Relaxed structures: C2/m CuAl(001) on Pm-3m KMnF3(100)

3 cells of CuAl(001) on 2 of KMnF3(100), with [130] along [001]; the film is strained by −1.6% and −3.6% in the plane and +2.2% along its normal. The learned potential PET-MAD placed the film on the substrate, for up to three pairs of terminations. DFT then relaxed up to 6 Å on each side of the interface, with the rest of the substrate held and the rest of the film rigid, and the same atoms of each slab alone.

The interface (45 Al, 45 Cu, 60 F, 20 K and 20 Mn atoms), relaxed in r2SCAN+rVV10:
190
Lattice="5.8731 5.8731 0 -5.8731 5.8731 0 0 0 50.4" pbc="T T F"
F -2.935 2.935 7.168
F -0.009 5.875 7.166
F 5.864 5.875 7.166
F -2.935 8.809 7.168
K 0 2.938 7.381
K -2.93 5.878 7.38
K 2.943 5.878 7.38
K 0 8.811 7.381
Mn 2.935 2.936 9.114
Mn -0.001 5.872 9.113
Mn 5.872 5.872 9.113
Mn 2.935 8.809 9.114
F -1.469 1.468 9.173
F -4.404 4.408 9.167
F -1.467 4.405 9.171
F 1.469 4.408 9.167
F 4.406 4.405 9.171
F -4.403 7.34 9.171
F -1.469 7.341 9.173
F 1.47 7.34 9.171
F 2.935 2.936 11.107
F -5.871 5.873 11.104
F 0.002 5.873 11.104
F 2.935 8.809 11.107
K -0.002 2.937 11.159
K -2.939 5.874 11.157
K 2.934 5.874 11.157
K -0.002 8.81 11.159
Mn 0 0 13.08
F -1.468 1.468 13.08
F 1.468 1.468 13.08
Mn -2.937 2.937 13.08
Mn 2.937 2.937 13.08
F -4.405 4.405 13.08
F -1.468 4.405 13.08
F 1.468 4.405 13.08
F 4.405 4.405 13.08
Mn 0 5.873 13.08
F -1.468 7.341 13.08
F 1.468 7.341 13.08
F 0 0 15.157
F -2.937 2.937 15.157
K 0 2.937 15.157
F 2.937 2.937 15.157
K -2.937 5.873 15.157
F 0 5.873 15.157
K 2.936 5.873 15.157
K 0 8.81 15.157
Mn 0 0 17.233
F -1.468 1.468 17.233
F 1.468 1.468 17.233
Mn -2.937 2.937 17.233
Mn 2.937 2.937 17.233
F -4.405 4.405 17.233
F -1.468 4.405 17.233
F 1.468 4.405 17.233
F 4.405 4.405 17.233
Mn 0 5.873 17.233
F -1.468 7.341 17.233
F 1.468 7.341 17.233
F 0 0 19.31
F -2.937 2.937 19.31
K 0 2.937 19.31
F 2.937 2.937 19.31
K -2.937 5.873 19.31
F 0 5.873 19.31
K 2.936 5.873 19.31
K 0 8.81 19.31
F 1.473 4.407 21.214
F -1.441 10.248 21.225
F -1.471 1.482 21.262
F -1.447 4.41 21.348
Mn -2.919 2.938 21.409
Mn 2.935 2.959 21.407
F -4.384 4.417 21.409
Mn 0.035 5.872 21.399
Mn 5.853 5.876 21.403
F -4.383 7.322 21.428
F -1.453 7.337 21.412
F 1.454 7.383 21.468
K -2.828 5.801 23.162
K 0.013 2.904 23.295
K -0.097 8.943 23.273
F 5.386 5.831 23.433
K 2.902 5.966 23.375
F -2.647 2.837 23.543
F 2.924 3.346 23.483
F 0.302 5.575 23.488
F -4.4 7.195 24.601
F -4.41 4.485 24.676
F -1.353 7.281 24.697
Mn -2.939 8.334 25.395
Mn -5.723 5.855 25.456
Mn 0.088 5.926 25.521
Mn -3.043 3.302 25.552
F 1.116 7.727 25.619
F 0.723 3.869 25.721
F -1.256 1.608 25.814
F -1.749 5.032 25.78
F -1.159 9.96 25.813
Al 1.188 3.679 27.486
Al -1.696 1.724 27.619
Al 1.243 7.664 27.558
Al -1.659 9.654 27.57
Al -1.891 5.592 27.661
Cu -3.195 7.683 27.788
Al -4.564 5.653 27.86
Cu 2.652 5.663 27.887
Cu -3.224 3.61 27.996
Cu 0.431 5.663 28.673
Cu -1.064 7.621 28.915
Cu 0.519 1.791 28.952
Cu -1.058 3.696 29.008
Cu 4.812 5.677 28.986
Cu 0.484 9.549 28.993
Al 2.786 5.673 30.343
Al -3.127 7.582 30.268
Al -3.105 3.744 30.387
Al 0.836 3.771 30.431
Al 0.823 7.565 30.428
Al -5.151 5.669 30.571
Al -1.136 5.673 30.742
Al -1.176 1.796 30.781
Al -1.197 9.53 30.77
Cu 2.618 3.71 32.016
Cu -3.236 5.677 32.01
Cu 2.612 7.62 32.032
Cu 1.01 1.769 32.078
Cu 1 5.668 32.115
Cu 0.988 9.568 32.084
Cu -1.15 1.752 33.404
Al -2.59 3.71 33.386
Al 0.287 3.712 33.422
Al -5.586 5.669 33.422
Cu -1.15 5.667 33.404
Al 3.283 5.668 33.386
Al -2.59 7.626 33.386
Al 0.287 7.627 33.422
Cu -1.15 9.583 33.404
Cu 2.561 3.716 34.706
Cu -3.312 5.674 34.706
Cu 2.561 7.632 34.706
Cu 0.955 1.746 34.788
Cu 0.955 5.661 34.788
Cu 0.955 9.576 34.788
Al -1.107 1.766 36.032
Al -1.107 5.681 36.032
Al -1.107 9.596 36.032
Al -3.074 3.712 36.271
Al 2.799 5.669 36.271
Al -3.074 7.627 36.271
Al 0.836 3.698 36.508
Al -5.037 5.656 36.508
Al 0.836 7.614 36.508
Cu -1.226 3.718 37.752
Cu 3.042 3.705 37.833
Cu -2.831 5.663 37.833
Cu 4.647 5.675 37.752
Cu -1.226 7.633 37.752
Cu 3.042 7.621 37.833
Al -0.545 1.755 39.105
Cu 0.883 3.711 39.111
Cu -4.99 5.668 39.111
Al -0.545 5.671 39.105
Cu 0.883 7.626 39.111
Al -0.545 9.586 39.105
Al -3.559 3.71 39.151
Al 2.314 5.668 39.151
Al -3.559 7.625 39.151
Cu -1.256 3.711 40.415
Cu 3.01 3.711 40.44
Cu -2.863 5.669 40.44
Cu 4.617 5.669 40.415
Cu -1.256 7.626 40.415
Cu 3.01 7.627 40.44
Al 0.958 3.711 41.748
Al -4.915 5.669 41.748
Al 0.958 7.626 41.748
Al -1.149 1.753 42.065
Al -1.149 5.669 42.065
Al -1.149 9.584 42.065
Al -3.01 3.711 42.187
Al 2.863 5.668 42.187
Al -3.01 7.626 42.187
Cu 0.801 1.754 43.345
Cu 0.801 5.669 43.345
Cu 0.801 9.584 43.345
Cu -0.825 3.71 43.418
Cu 5.048 5.668 43.418
Cu -0.825 7.625 43.418

The strained slab of C2/m CuAl(001) alone (45 Al and 45 Cu atoms), relaxed in r2SCAN+rVV10:
90
Lattice="5.8731 5.8731 0 -5.8731 5.8731 0 0 0 28.8" pbc="T T F"
Al 1.325 3.748 6.521
Al -4.548 5.706 6.522
Al 1.325 7.664 6.521
Al -1.721 1.791 6.646
Cu -3.125 3.748 6.552
Al -1.721 5.706 6.646
Cu 2.748 5.706 6.552
Cu -3.125 7.664 6.552
Al -1.721 9.621 6.646
Cu 0.598 1.791 7.722
Cu 0.598 5.706 7.722
Cu 0.598 9.621 7.722
Cu -0.973 3.748 7.806
Cu 4.9 5.706 7.806
Cu -0.973 7.664 7.806
Al -3.046 3.748 9.075
Al 2.828 5.706 9.075
Al -3.046 7.663 9.075
Al 0.869 3.748 9.329
Al -5.005 5.706 9.329
Al 0.869 7.663 9.329
Al -1.087 1.791 9.603
Al -1.087 5.706 9.603
Al -1.087 9.621 9.603
Cu 2.715 3.748 10.843
Cu -3.158 5.705 10.843
Cu 2.715 7.663 10.843
Cu 1.103 1.791 10.902
Cu 1.103 5.706 10.902
Cu 1.103 9.621 10.902
Cu -1.056 1.789 12.222
Al -2.496 3.748 12.203
Al 0.381 3.749 12.24
Al -5.492 5.706 12.24
Cu -1.056 5.704 12.222
Al 3.377 5.705 12.203
Al -2.496 7.663 12.203
Al 0.381 7.664 12.24
Cu -1.056 9.62 12.222
Cu 2.655 3.753 13.523
Cu -3.219 5.711 13.523
Cu 2.655 7.669 13.523
Cu 1.049 1.783 13.606
Cu 1.049 5.698 13.606
Cu 1.049 9.613 13.606
Al -1.014 1.803 14.85
Al -1.014 5.718 14.85
Al -1.014 9.633 14.85
Al -2.98 3.749 15.089
Al 2.893 5.706 15.089
Al -2.98 7.664 15.089
Al 0.93 3.736 15.325
Al -4.943 5.693 15.325
Al 0.93 7.651 15.325
Cu -1.132 3.755 16.57
Cu 4.741 5.713 16.57
Cu -1.132 7.67 16.57
Cu 3.136 3.743 16.651
Cu -2.737 5.7 16.651
Cu 3.136 7.658 16.651
Al -0.451 1.792 17.923
Cu 0.976 3.748 17.929
Cu -4.896 5.705 17.929
Al -0.451 5.708 17.923
Cu 0.977 7.663 17.929
Al -0.451 9.623 17.923
Al -3.465 3.747 17.969
Al 2.408 5.705 17.969
Al -3.465 7.662 17.969
Cu -1.163 3.748 19.233
Cu 4.71 5.706 19.233
Cu -1.163 7.663 19.233
Cu 3.104 3.748 19.257
Cu -2.769 5.706 19.257
Cu 3.104 7.664 19.257
Al 1.052 3.748 20.566
Al -4.822 5.706 20.566
Al 1.052 7.663 20.566
Al -1.055 1.791 20.882
Al -1.055 5.706 20.882
Al -1.055 9.621 20.882
Al -2.916 3.748 21.004
Al 2.957 5.705 21.004
Al -2.916 7.663 21.004
Cu 0.894 1.791 22.163
Cu -0.731 3.747 22.235
Cu 0.894 5.706 22.163
Cu 5.142 5.705 22.235
Cu -0.731 7.662 22.235
Cu 0.894 9.621 22.163

The interface (45 Al, 45 Cu, 60 F, 20 K and 20 Mn atoms), relaxed in r2SCAN+rVV10:
190
Lattice="5.8731 5.8731 0 -5.8731 5.8731 0 0 0 50.4" pbc="T T F"
F -2.935 2.935 7.305
F -0.009 5.875 7.303
F 5.864 5.875 7.303
F -2.935 8.809 7.305
K 0 2.938 7.518
K -2.93 5.878 7.516
K 2.943 5.878 7.516
K 0 8.811 7.518
Mn -0.001 5.872 9.25
Mn 5.872 5.872 9.25
F -1.469 1.468 9.31
Mn 2.935 2.936 9.251
F -4.404 4.408 9.304
F -1.467 4.405 9.307
F 1.469 4.408 9.304
F 4.406 4.405 9.307
F -4.403 7.34 9.307
F -1.469 7.341 9.31
F 1.47 7.34 9.307
Mn 2.935 8.809 9.251
F 2.935 2.936 11.243
F -5.871 5.873 11.241
F 0.002 5.873 11.241
F 2.935 8.809 11.243
K -0.002 2.937 11.296
K -2.939 5.874 11.294
K 2.934 5.874 11.294
K -0.002 8.81 11.296
Mn 0 0 13.217
F -1.468 1.468 13.217
F 1.468 1.468 13.217
Mn -2.937 2.937 13.217
Mn 2.937 2.937 13.217
F -4.405 4.405 13.217
F -1.468 4.405 13.217
F 1.468 4.405 13.217
F 4.405 4.405 13.217
Mn 0 5.873 13.217
F -1.468 7.341 13.217
F 1.468 7.341 13.217
F 0 0 15.293
F -2.937 2.937 15.293
K 0 2.937 15.293
F 2.937 2.937 15.293
K -2.937 5.873 15.293
F 0 5.873 15.293
K 2.936 5.873 15.293
K 0 8.81 15.293
Mn 0 0 17.37
F -1.468 1.468 17.37
F 1.468 1.468 17.37
Mn -2.937 2.937 17.37
Mn 2.937 2.937 17.37
F -4.405 4.405 17.37
F -1.468 4.405 17.37
F 1.468 4.405 17.37
F 4.405 4.405 17.37
Mn 0 5.873 17.37
F -1.468 7.341 17.37
F 1.468 7.341 17.37
F 0 0 19.446
F -2.937 2.937 19.446
K 0 2.937 19.446
F 2.937 2.937 19.446
K -2.937 5.873 19.446
F 0 5.873 19.446
K 2.936 5.873 19.446
K 0 8.81 19.446
F 1.471 4.404 21.428
F -4.395 7.303 21.398
F 4.393 7.318 21.419
Mn 2.916 2.918 21.514
Mn 5.864 5.865 21.538
F 1.439 7.346 21.45
Mn 2.935 8.789 21.497
F -1.478 4.402 21.58
Mn 0.004 5.856 21.553
F -1.477 7.32 21.587
F -1.46 10.239 21.593
F 1.461 10.259 21.558
K 2.933 5.819 23.542
K -3.012 5.881 23.527
F 2.973 8.583 23.548
K 0.035 8.725 23.516
F 0.009 0.206 23.606
K -0.045 2.918 23.588
F 2.611 2.879 23.568
F 0.213 5.82 23.647
F -1.494 7.288 25.228
F -1.476 10.178 25.203
F 1.444 10.219 25.23
F -1.476 4.389 25.413
F 4.229 7.139 25.597
Mn -2.907 8.738 25.573
Mn 2.921 8.813 25.552
F 1.496 4.421 25.74
Mn -0.058 5.905 25.748
F -4.348 7.156 25.729
Mn -0.042 11.582 25.689
F 1.361 7.428 25.786
Cu 3.761 6.456 27.629
Cu -2.172 4.421 27.685
Cu -3.8 6.504 27.721
Cu 2.074 4.419 27.771
Cu 2.007 8.331 27.87
Cu -2.126 8.383 27.937
Al 0.008 0.569 28.98
Al -0.011 4.449 29.001
Al -1.902 2.492 29.14
Al 4.029 4.534 29.098
Al -1.876 6.357 29.12
Al 0.009 8.351 29.103
Al -3.983 4.49 29.349
Al 1.929 6.369 29.423
Al 1.895 2.514 29.471
Cu -0.153 2.493 30.763
Cu -1.803 4.442 30.777
Cu -0.147 6.387 30.779
Cu 4.111 6.412 30.813
Cu -1.796 8.369 30.768
Cu -0.126 10.348 30.752
Al 0.523 0.541 32.083
Al -2.47 2.49 32.111
Cu 1.967 2.494 32.13
Cu -3.91 4.449 32.119
Al 0.509 4.445 32.075
Al 3.419 4.447 32.095
Al -2.456 6.405 32.099
Cu 1.966 6.403 32.11
Al 0.498 8.367 32.059
Cu -0.198 2.497 33.408
Cu -0.198 6.412 33.408
Cu -0.198 10.327 33.408
Cu -1.804 4.441 33.491
Cu 4.069 6.399 33.491
Cu -1.804 8.357 33.491
Al 2.007 2.504 34.735
Al -3.866 4.461 34.735
Al 2.006 6.419 34.735
Al 0.04 0.534 34.974
Al 0.04 4.449 34.974
Al 0.04 8.365 34.974
Al -1.923 2.479 35.21
Al 3.95 4.436 35.21
Al -1.923 6.394 35.21
Cu 0.283 2.486 36.536
Cu 1.888 4.456 36.455
Cu -3.985 6.413 36.455
Cu 0.283 6.401 36.536
Cu 1.888 8.371 36.455
Cu 0.283 10.316 36.536
Cu -1.878 2.49 37.839
Al -3.318 4.448 37.821
Cu 3.995 4.447 37.839
Cu -1.878 6.405 37.839
Al 2.555 6.406 37.821
Al -3.318 8.364 37.821
Al -0.441 0.534 37.857
Al -0.441 4.45 37.857
Al -0.441 8.365 37.857
Cu 1.832 4.448 39.138
Cu -4.041 6.406 39.138
Cu 1.832 8.364 39.138
Cu 0.24 2.491 39.19
Cu 0.24 6.407 39.19
Cu 0.24 10.322 39.19
Al -1.833 2.49 40.417
Al 4.04 4.447 40.417
Al -1.833 6.405 40.417
Al 2.086 2.49 40.676
Al -3.787 4.447 40.676
Al 2.086 6.405 40.676
Al 0.119 0.532 40.928
Al 0.119 4.448 40.928
Al 0.119 8.363 40.928
Cu -1.96 4.447 42.199
Cu 3.913 6.405 42.199
Cu -1.96 8.363 42.199
Cu 2.362 4.448 42.268
Cu -3.511 6.406 42.268
Cu 2.362 8.363 42.268
Al -1.21 2.491 43.386
Al -1.21 6.406 43.386
Al -1.21 10.322 43.386
Cu 0.195 0.535 43.467
Al 1.621 2.491 43.492
Al -4.252 4.449 43.492
Cu 0.195 4.45 43.467
Al 1.621 6.406 43.492
Cu 0.195 8.366 43.467

The strained slab of C2/m CuAl(001) alone (45 Al and 45 Cu atoms), relaxed in r2SCAN+rVV10:
90
Lattice="5.8731 5.8731 0 -5.8731 5.8731 0 0 0 28.8" pbc="T T F"
Cu -2.25 4.347 6.489
Cu 3.623 6.304 6.489
Cu -2.25 8.262 6.489
Cu 2.021 4.347 6.577
Cu -3.853 6.304 6.577
Cu 2.021 8.262 6.577
Al -0.063 0.431 7.737
Al -0.063 4.347 7.737
Al -0.063 8.262 7.737
Al -1.897 2.389 7.85
Al 3.976 4.347 7.85
Al -1.897 6.304 7.85
Al 1.845 2.389 8.167
Al -4.027 4.347 8.167
Al 1.845 6.304 8.167
Cu -0.193 2.39 9.508
Cu -1.835 4.346 9.525
Cu -0.193 6.305 9.508
Cu 4.038 6.304 9.525
Cu -1.835 8.262 9.525
Cu -0.193 10.22 9.508
Al 0.464 4.349 10.806
Al 3.367 4.345 10.843
Al -5.409 6.306 10.806
Al -2.506 6.302 10.843
Al 0.464 8.264 10.806
Al 3.367 8.26 10.843
Cu 1.918 2.389 10.867
Cu -3.956 4.347 10.867
Cu 1.918 6.304 10.867
Cu -0.244 2.395 12.147
Cu -0.244 6.311 12.147
Cu -0.244 10.226 12.147
Cu -1.849 4.34 12.23
Cu 4.024 6.298 12.23
Cu -1.849 8.255 12.23
Al 1.961 2.402 13.474
Al -3.912 4.36 13.474
Al 1.961 6.318 13.474
Al -0.005 0.433 13.713
Al -0.005 4.348 13.713
Al -0.005 8.264 13.713
Al -1.968 2.377 13.949
Al 3.905 4.335 13.949
Al -1.968 6.293 13.949
Cu 1.843 4.354 15.194
Cu -4.03 6.312 15.194
Cu 1.843 8.27 15.194
Cu 0.238 2.385 15.275
Cu 0.238 6.3 15.275
Cu 0.238 10.215 15.275
Cu -1.923 2.389 16.579
Al -3.363 4.347 16.56
Al -0.486 4.348 16.596
Cu 3.95 4.346 16.579
Cu -1.923 6.304 16.579
Al 2.51 6.305 16.56
Al 5.387 6.306 16.596
Al -3.363 8.262 16.56
Al -0.486 8.264 16.596
Cu 0.194 2.39 17.929
Cu 1.787 4.347 17.877
Cu -4.087 6.305 17.877
Cu 0.194 6.306 17.929
Cu 1.787 8.262 17.877
Cu 0.194 10.221 17.929
Al -1.879 2.388 19.156
Al 3.995 4.346 19.156
Al -1.879 6.304 19.156
Al 2.041 2.388 19.415
Al -3.832 4.346 19.415
Al 2.041 6.304 19.415
Al 0.073 0.431 19.668
Al 0.073 4.347 19.668
Al 0.073 8.262 19.668
Cu -2.006 4.346 20.938
Cu 3.867 6.304 20.938
Cu -2.006 8.261 20.938
Cu 2.317 4.347 21.007
Cu -3.556 6.304 21.007
Cu 2.317 8.262 21.007
Al -1.256 2.389 22.125
Al -1.256 6.305 22.125
Al -1.256 10.22 22.125
Cu 0.15 0.434 22.206
Al 1.576 2.39 22.231
Al -4.297 4.348 22.231
Cu 0.15 4.349 22.206
Al 1.576 6.305 22.231
Cu 0.15 8.264 22.206

The interface (45 Al, 45 Cu, 60 F, 20 K and 20 Mn atoms), relaxed in r2SCAN+rVV10:
190
Lattice="5.8731 5.8731 0 -5.8731 5.8731 0 0 0 50.4" pbc="T T F"
F -2.935 2.935 7.294
F -0.009 5.875 7.292
F 5.864 5.875 7.292
F -2.935 8.809 7.294
K 0 2.938 7.507
K -2.93 5.878 7.505
K 2.943 5.878 7.505
K 0 8.811 7.507
Mn 2.935 2.936 9.24
Mn -0.001 5.872 9.239
Mn 5.872 5.872 9.239
Mn 2.935 8.809 9.24
F -1.469 1.468 9.299
F -4.404 4.408 9.293
F -1.467 4.405 9.296
F 1.469 4.408 9.293
F 4.406 4.405 9.296
F -4.403 7.34 9.296
F -1.469 7.341 9.299
F 1.47 7.34 9.296
F 2.935 2.936 11.232
F -5.871 5.873 11.23
F 0.002 5.873 11.23
F 2.935 8.809 11.232
K -0.002 2.937 11.285
K -2.939 5.874 11.283
K 2.934 5.874 11.283
K -0.002 8.81 11.285
Mn 0 0 13.206
F -1.468 1.468 13.206
F 1.468 1.468 13.206
Mn -2.937 2.937 13.206
Mn 2.937 2.937 13.206
F -4.405 4.405 13.206
F -1.468 4.405 13.206
F 1.468 4.405 13.206
F 4.405 4.405 13.206
Mn 0 5.873 13.206
F -1.468 7.341 13.206
F 1.468 7.341 13.206
F 0 0 15.282
F -2.937 2.937 15.282
K 0 2.937 15.282
F 2.937 2.937 15.282
K -2.937 5.873 15.282
F 0 5.873 15.282
K 2.936 5.873 15.282
K 0 8.81 15.282
Mn 0 0 17.359
F -1.468 1.468 17.359
F 1.468 1.468 17.359
Mn -2.937 2.937 17.359
Mn 2.937 2.937 17.359
F -4.405 4.405 17.359
F -1.468 4.405 17.359
F 1.468 4.405 17.359
F 4.405 4.405 17.359
Mn 0 5.873 17.359
F -1.468 7.341 17.359
F 1.468 7.341 17.359
F 0 0 19.435
F -2.937 2.937 19.435
K 0 2.937 19.435
F 2.937 2.937 19.435
K -2.937 5.873 19.435
F 0 5.873 19.435
K 2.936 5.873 19.435
K 0 8.81 19.435
F -1.465 7.372 21.336
F 1.442 1.516 21.366
F -4.417 4.419 21.412
Mn 0.008 0.026 21.473
F -1.48 1.484 21.505
Mn 2.938 2.949 21.505
Mn -2.944 2.968 21.508
F -1.452 4.405 21.467
F 1.473 4.442 21.541
F 4.395 4.444 21.536
Mn -0.015 5.902 21.469
F 1.475 7.354 21.469
K 2.916 5.985 23.431
K 0.003 2.963 23.461
K -2.944 5.895 23.543
F -5.627 5.984 23.506
F -0.226 6.078 23.494
F -2.908 8.593 23.538
K 0.008 8.864 23.499
F -3.024 3.091 23.564
F 1.464 4.503 25.081
F 4.373 4.536 25.128
F -1.495 1.546 25.209
F 1.514 7.356 25.362
Mn -0.069 0.111 25.494
F -1.489 4.475 25.49
Mn 0.016 5.94 25.476
F 1.383 1.713 25.565
Mn 2.938 3.131 25.581
F -4.418 4.468 25.552
F -1.348 7.615 25.604
Mn -2.931 2.949 25.66
Cu 0.812 2.502 27.536
Cu -0.661 8.38 27.549
Cu -0.651 4.502 27.643
Cu 0.829 10.373 27.602
Cu 0.83 6.463 27.785
Cu 5.245 6.456 27.876
Al 1.598 4.467 28.784
Al 4.457 4.462 28.821
Al -4.227 6.456 28.837
Al -1.424 2.567 28.883
Al -1.422 6.457 28.876
Cu -2.852 8.418 28.883
Al 1.586 8.441 28.867
Cu -2.851 4.498 28.964
Cu 3.015 6.451 29.016
Cu 0.869 2.539 30.185
Cu 0.864 10.4 30.216
Cu -0.743 4.514 30.3
Cu 0.89 6.461 30.28
Cu 5.104 6.465 30.349
Cu -0.746 8.418 30.269
Al -2.806 4.523 31.519
Al -2.809 8.424 31.483
Al 3.072 6.485 31.568
Al 1.131 4.498 31.732
Al -4.755 6.474 31.748
Al 1.111 8.442 31.745
Al -0.86 2.569 32.002
Al -0.872 6.47 32.004
Al -0.871 10.382 31.997
Cu 1.34 2.553 33.337
Cu 2.945 4.523 33.256
Cu -2.928 6.481 33.256
Cu 1.34 6.468 33.337
Cu 2.945 8.438 33.256
Cu 1.34 10.384 33.337
Cu -0.82 2.557 34.641
Al -2.26 4.516 34.622
Cu -0.82 6.473 34.641
Al 3.613 6.473 34.622
Al -2.26 8.431 34.622
Cu -0.82 10.388 34.641
Al 0.617 4.517 34.658
Al -5.256 6.475 34.658
Al 0.617 8.432 34.658
Cu 2.891 4.522 35.942
Cu -2.982 6.479 35.942
Cu 2.891 8.437 35.942
Cu 1.285 2.551 36.024
Cu 1.285 6.466 36.024
Cu 1.285 10.382 36.024
Al -0.778 2.571 37.269
Al -0.778 6.486 37.269
Al -0.778 10.402 37.269
Al -2.744 4.517 37.508
Al 3.129 6.475 37.508
Al -2.744 8.432 37.508
Al 1.166 4.504 37.744
Al -4.707 6.461 37.744
Al 1.166 8.419 37.744
Cu -2.494 2.559 39.031
Cu -0.897 4.519 38.984
Cu 3.379 4.517 39.031
Cu -2.494 6.474 39.031
Cu 4.976 6.477 38.984
Cu -0.897 8.435 38.984
Cu 1.226 4.516 40.308
Cu -4.647 6.474 40.308
Cu 1.227 8.432 40.308
Al -0.217 2.561 40.361
Al -3.208 4.517 40.386
Al -0.217 6.476 40.361
Al 2.665 6.475 40.386
Al -3.208 8.433 40.386
Al -0.217 10.391 40.361
Cu -2.514 2.559 41.717
Cu -0.929 4.517 41.674
Cu 3.359 4.517 41.717
Cu -2.514 6.475 41.717
Cu 4.944 6.475 41.674
Cu -0.929 8.433 41.674
Al 1.207 4.515 42.89
Al -4.666 6.473 42.89
Al 1.206 8.431 42.89
Al -0.664 2.559 43.375
Al -2.761 4.516 43.376
Al -0.664 6.474 43.375
Al 3.112 6.474 43.376
Al -2.761 8.432 43.376
Al -0.664 10.39 43.375

The strained slab of C2/m CuAl(001) alone (45 Al and 45 Cu atoms), relaxed in r2SCAN+rVV10:
90
Lattice="5.8731 5.8731 0 -5.8731 5.8731 0 0 0 28.8" pbc="T T F"
Cu -0.644 0.679 6.541
Cu 0.77 2.637 6.518
Cu -0.644 4.594 6.541
Cu 0.77 6.552 6.518
Cu -0.644 8.51 6.541
Cu 0.77 10.467 6.518
Al -1.446 2.636 7.7
Al 1.597 4.594 7.668
Al 4.427 4.594 7.7
Al -4.276 6.552 7.668
Al -1.446 6.552 7.7
Al 1.597 8.51 7.668
Cu -2.87 4.594 7.844
Cu 3.003 6.552 7.844
Cu -2.87 8.51 7.844
Cu 0.867 2.636 9.116
Cu 0.867 6.551 9.116
Cu 0.867 10.467 9.116
Cu -0.754 4.594 9.169
Cu 5.119 6.552 9.169
Cu -0.754 8.51 9.169
Al -2.805 4.596 10.397
Al 3.068 6.553 10.397
Al -2.805 8.511 10.397
Al 1.119 4.593 10.609
Al -4.754 6.551 10.609
Al 1.119 8.508 10.609
Al -0.875 2.637 10.87
Al -0.875 6.552 10.87
Al -0.875 10.467 10.87
Cu 2.943 4.601 12.12
Cu -2.93 6.559 12.12
Cu 2.943 8.517 12.12
Cu 1.338 2.631 12.202
Cu -4.535 4.589 12.202
Cu 1.338 6.547 12.202
Al 0.614 0.68 13.523
Cu -0.823 2.636 13.505
Al -2.263 4.594 13.486
Al 0.614 4.595 13.523
Cu -0.823 6.551 13.505
Al 3.61 6.552 13.486
Al -2.263 8.509 13.486
Al 0.614 8.511 13.523
Cu -0.823 10.466 13.505
Cu 2.888 4.6 14.806
Cu -2.985 6.558 14.806
Cu 2.888 8.515 14.806
Cu 1.283 2.629 14.889
Cu 1.283 6.545 14.889
Cu 1.283 10.46 14.889
Al -0.78 2.649 16.133
Al -0.78 6.565 16.133
Al -0.78 10.48 16.133
Al -2.747 4.595 16.372
Al 3.126 6.553 16.372
Al -2.747 8.511 16.372
Al 1.163 4.582 16.608
Al -4.71 6.54 16.608
Al 1.163 8.497 16.608
Cu -0.9 4.598 17.848
Cu 4.973 6.555 17.848
Cu -0.9 8.513 17.848
Cu -2.496 2.637 17.895
Cu 3.377 4.595 17.895
Cu -2.496 6.553 17.895
Al -0.219 2.639 19.225
Cu 1.224 4.595 19.172
Cu -4.649 6.552 19.172
Al -0.219 6.554 19.225
Cu 1.224 8.51 19.172
Al -0.219 10.47 19.225
Al -3.211 4.596 19.25
Al 2.662 6.553 19.25
Al -3.211 8.511 19.25
Cu -0.931 4.596 20.539
Cu 4.942 6.553 20.539
Cu -0.931 8.511 20.539
Cu -2.516 2.638 20.581
Cu 3.357 4.595 20.581
Cu -2.516 6.553 20.581
Al 1.204 4.594 21.754
Al -4.669 6.551 21.754
Al 1.204 8.509 21.754
Al -0.667 2.638 22.239
Al -2.764 4.595 22.241
Al -0.667 6.553 22.239
Al 3.109 6.552 22.241
Al -2.764 8.51 22.241
Al -0.667 10.468 22.239
